Relaxed surfaces of CsRh3O6 (Cmcm)

Miller indices refer to the conventional cell with roughly a = 9.2 Å, b = 5.3 Å, c = 13.8 Å. A slab's termination, or an adsorbate's site, needn't be the most stable one. Unless it was free, the lattice is the bulk crystal's, which may come from another functional.

A (001) slab with Cl added as an adsorbate (1 Cl, 8 Cs, 48 O and 24 Rh atoms), relaxed in RPBE with the first 42 atoms held:
81
Lattice="5.3926 9.3513 0 -10.7948 0 0 0 0 30.8197" pbc="T T F"
Cs -3.595 6.246 7.325
Cs 1.803 6.246 7.325
O -4.512 1.558 9.585
O 0.885 1.558 9.585
O -7.206 3.125 9.604
O -1.809 3.125 9.604
O -4.497 4.685 9.569
O 0.9 4.685 9.569
O -7.189 6.235 9.577
O -1.792 6.235 9.577
O -4.497 7.785 9.583
O 0.9 7.785 9.583
O -1.81 9.34 9.596
O 3.587 9.34 9.596
Rh -5.401 0.005 10.531
Rh -0.004 0.005 10.531
Rh -8.11 1.555 10.519
Rh -2.713 1.555 10.519
Rh -5.401 3.115 10.527
Rh -0.003 3.115 10.527
Rh -8.097 4.67 10.564
Rh -2.699 4.67 10.564
Rh -5.398 6.232 10.575
Rh -0.001 6.232 10.575
Rh -2.695 7.799 10.568
Rh 2.702 7.799 10.568
O -9.001 0.008 11.515
O -3.604 0.008 11.515
O -6.303 1.562 11.49
O -0.906 1.562 11.49
O -3.605 3.107 11.511
O 1.792 3.107 11.511
O -6.297 4.666 11.52
O -0.899 4.666 11.52
O -3.601 6.233 11.523
O 1.796 6.233 11.523
O -6.293 7.8 11.523
O -0.896 7.8 11.523
Cs -7.197 3.105 14.151
Cs -1.8 3.105 14.151
Cs -4.501 7.781 14.169
Cs 0.896 7.781 14.169
O -6.293 1.551 16.789
O -0.899 1.551 16.785
O -8.989 3.113 16.797
O -3.591 3.112 16.804
O -6.298 4.668 16.795
O -0.903 4.671 16.796
O -3.598 6.229 16.817
O 1.799 6.23 16.817
O -6.301 7.779 16.797
O -0.901 7.782 16.798
O -3.6 9.339 16.799
O 1.799 9.341 16.805
Rh -8.091 1.549 17.757
Rh -2.692 1.549 17.765
Rh -5.393 3.109 17.765
Rh 0.004 3.11 17.76
Rh -8.094 4.669 17.783
Rh -2.697 4.67 17.786
Rh -5.406 6.222 17.788
Rh -0.009 6.224 17.788
Rh -2.695 7.788 17.786
Rh 2.702 7.788 17.788
Rh -5.403 9.345 17.762
Rh -0.004 9.346 17.767
O -7.19 0.004 18.733
O -1.79 0.002 18.736
O -9.89 1.551 18.712
O -4.492 1.551 18.72
O -7.191 3.1 18.72
O -1.791 3.102 18.722
O -4.5 4.661 18.701
O 0.897 4.661 18.693
O -1.806 6.228 18.715
O 3.592 6.227 18.714
O -4.503 7.791 18.684
O 0.895 7.791 18.692
Cs -6.467 1.564 21.506
Cs -0.792 1.558 21.502
Cl -9.028 1.561 23.383

A (001) slab (8 Cs, 48 O and 24 Rh atoms), relaxed in RPBE with the first 42 atoms held:
80
Lattice="5.3926 9.3513 0 -10.7948 0 0 0 0 30.8197" pbc="T T F"
Cs -3.595 6.246 7.325
Cs 1.803 6.246 7.325
O -4.512 1.558 9.585
O 0.885 1.558 9.585
O -7.206 3.125 9.604
O -1.809 3.125 9.604
O -4.497 4.685 9.569
O 0.9 4.685 9.569
O -7.189 6.235 9.577
O -1.792 6.235 9.577
O -4.497 7.785 9.583
O 0.9 7.785 9.583
O -1.81 9.34 9.596
O 3.587 9.34 9.596
Rh -5.401 0.005 10.531
Rh -0.004 0.005 10.531
Rh -8.11 1.555 10.519
Rh -2.713 1.555 10.519
Rh -5.401 3.115 10.527
Rh -0.003 3.115 10.527
Rh -8.097 4.67 10.564
Rh -2.699 4.67 10.564
Rh -5.398 6.232 10.575
Rh -0.001 6.232 10.575
Rh -2.695 7.799 10.568
Rh 2.702 7.799 10.568
O -9.001 0.008 11.515
O -3.604 0.008 11.515
O -6.303 1.562 11.49
O -0.906 1.562 11.49
O -3.605 3.107 11.511
O 1.792 3.107 11.511
O -6.297 4.666 11.52
O -0.899 4.666 11.52
O -3.601 6.233 11.523
O 1.796 6.233 11.523
O -6.293 7.8 11.523
O -0.896 7.8 11.523
Cs -7.197 3.105 14.151
Cs -1.8 3.105 14.151
Cs -4.501 7.781 14.169
Cs 0.896 7.781 14.169
O -8.936 0.018 16.791
O -3.538 0.018 16.791
O -6.239 1.585 16.794
O -0.841 1.584 16.792
O -8.933 3.151 16.793
O -3.536 3.151 16.791
O -6.248 4.708 16.797
O -0.851 4.708 16.799
O -3.549 6.264 16.823
O 1.849 6.263 16.823
O -6.249 7.811 16.804
O -0.851 7.811 16.803
Rh -8.038 1.583 17.741
Rh -2.64 1.583 17.74
Rh -5.335 3.151 17.746
Rh 0.063 3.15 17.747
Rh -10.734 0.022 17.751
Rh -5.337 0.021 17.75
Rh -8.044 4.708 17.783
Rh -2.648 4.708 17.783
Rh -5.356 6.257 17.795
Rh 0.042 6.257 17.795
Rh -2.646 7.818 17.786
Rh 2.75 7.818 17.785
O -7.136 0.035 18.746
O -1.739 0.035 18.744
O -9.828 1.586 18.739
O -4.43 1.586 18.737
O -7.136 3.137 18.732
O -1.739 3.137 18.732
O -4.448 4.693 18.719
O 0.949 4.693 18.717
O -7.155 6.262 18.728
O -1.758 6.261 18.727
O -4.451 7.827 18.709
O 0.946 7.827 18.71
Cs -6.229 1.599 20.989
Cs -0.836 1.597 20.989

A (001) slab with OH added as an adsorbate (8 Cs, 1 H, 49 O and 24 Rh atoms), relaxed in RPBE with the first 42 atoms held:
82
Lattice="5.3926 9.3513 0 -10.7948 0 0 0 0 30.8197" pbc="T T F"
Cs -3.595 6.246 7.325
Cs 1.803 6.246 7.325
O -4.512 1.558 9.585
O 0.885 1.558 9.585
O -7.206 3.125 9.604
O -1.809 3.125 9.604
O -4.497 4.685 9.569
O 0.9 4.685 9.569
O -7.189 6.235 9.577
O -1.792 6.235 9.577
O -4.497 7.785 9.583
O 0.9 7.785 9.583
O -1.81 9.34 9.596
O 3.587 9.34 9.596
Rh -5.401 0.005 10.531
Rh -0.004 0.005 10.531
Rh -8.11 1.555 10.519
Rh -2.713 1.555 10.519
Rh -5.401 3.115 10.527
Rh -0.003 3.115 10.527
Rh -8.097 4.67 10.564
Rh -2.699 4.67 10.564
Rh -5.398 6.232 10.575
Rh -0.001 6.232 10.575
Rh -2.695 7.799 10.568
Rh 2.702 7.799 10.568
O -9.001 0.008 11.515
O -3.604 0.008 11.515
O -6.303 1.562 11.49
O -0.906 1.562 11.49
O -3.605 3.107 11.511
O 1.792 3.107 11.511
O -6.297 4.666 11.52
O -0.899 4.666 11.52
O -3.601 6.233 11.523
O 1.796 6.233 11.523
O -6.293 7.8 11.523
O -0.896 7.8 11.523
Cs -7.197 3.105 14.151
Cs -1.8 3.105 14.151
Cs -4.501 7.781 14.169
Cs 0.896 7.781 14.169
O -6.299 1.554 16.806
O -0.905 1.566 16.788
O -8.997 3.109 16.796
O -3.595 3.115 16.806
O -6.301 4.669 16.792
O -0.902 4.673 16.814
O -3.596 6.232 16.797
O 1.791 6.234 16.808
O -0.899 7.789 16.813
O 4.488 7.785 16.785
O -3.595 9.345 16.796
O 1.794 9.346 16.806
Rh -0.005 0 17.739
Rh -5.395 0.001 17.792
Rh -8.099 1.55 17.777
Rh -2.699 1.555 17.777
Rh -5.397 3.115 17.767
Rh 0.003 3.111 17.779
Rh -2.703 4.679 17.786
Rh 2.694 4.669 17.765
Rh -5.403 6.229 17.753
Rh -0.003 6.229 17.797
Rh -2.7 7.788 17.783
Rh 2.698 7.79 17.776
O -9.901 1.54 18.725
O -4.496 1.566 18.711
O -7.198 3.114 18.719
O -1.799 3.114 18.698
O -4.51 4.678 18.731
O 0.905 4.665 18.71
O -7.195 6.224 18.721
O -1.805 6.233 18.714
O -4.517 7.796 18.705
O 0.905 7.793 18.701
O -1.808 9.349 18.707
O 3.603 9.349 18.728
Cs -6.199 4.752 21.443
Cs -0.174 0.046 21.493
O -5.875 7.065 22.988
H -5.87 7.05 23.959
